Relaxed point defects in Nb6Ni16As4Ge3 (R-3m)

Each is one defect in a periodic cell, named by the atoms that it adds and removes. Nearby atoms may have rearranged, and its site needn't be the most stable one. Unless it was free, the lattice is the bulk crystal's, which may come from another functional.

One interstitial C atom (As8CGe6Nb12Ni32), relaxed in r2SCAN with the lattice free:
59
Lattice="4.0182 6.9596 0 12.0545 6.9596 0 0 9.2795 -13.1043" pbc="T T T"
Ge 6.03 12.759 -13.093
Ge 8.039 16.239 -13.093
Ge 14.067 19.719 -13.093
Ni 8.039 13.919 -12.101
Ni 2.703 10.838 -11.985
Ni 4.021 13.122 -11.985
Ni 9.358 17.798 -11.985
Nb 5.639 15.305 -11.789
Nb 10.44 15.305 -11.789
Nb 12.058 18.107 -11.789
Ni 6.183 12.847 -10.59
Ni 8.039 16.063 -10.59
Ni 13.914 19.807 -10.59
Ni 4.021 11.599 -9.897
As 0.003 6.946 -9.805
As 2.024 10.447 -9.805
As 6.018 10.447 -9.805
As 8.039 13.919 -9.797
Ni 12.058 16.239 -9.836
Ni 2.158 8.036 -9.058
Ni 8.039 11.767 -9.058
Ni 9.903 14.995 -9.058
Nb 4.021 9.777 -7.803
Nb 5.6 12.511 -7.803
Nb 10.479 12.511 -7.803
Ni 6.759 10.019 -7.682
Ni 12.058 14.761 -7.682
Ni 13.337 16.978 -7.682
Ni 8.039 13.919 -7.508
Ge 6.03 8.12 -6.541
Ge 8.039 11.599 -6.541
C 12.058 11.599 -6.541
Ge 14.067 15.079 -6.541
Ni 8.039 9.28 -5.573
Ni 2.741 6.221 -5.399
Ni 4.021 8.438 -5.399
Ni 9.319 13.18 -5.399
Nb 5.6 10.688 -5.278
Nb 10.479 10.688 -5.278
Nb 12.058 13.422 -5.278
Ni 6.176 8.204 -4.024
Ni 8.039 11.431 -4.024
Ni 13.921 15.163 -4.024
As 8.039 9.28 -3.284
As 12.058 9.294 -3.277
As 10.061 12.752 -3.277
As 14.054 12.752 -3.277
Ni 4.021 6.96 -3.245
Ni 12.058 11.599 -3.184
Ni 2.165 3.392 -2.491
Ni 8.039 7.136 -2.491
Ni 9.896 10.351 -2.491
Nb 4.021 5.092 -1.293
Nb 5.639 7.893 -1.293
Nb 10.44 7.893 -1.293
Ni 6.721 5.401 -1.097
Ni 12.058 10.077 -1.097
Ni 13.376 12.361 -1.097
Ni 8.039 9.28 -0.981
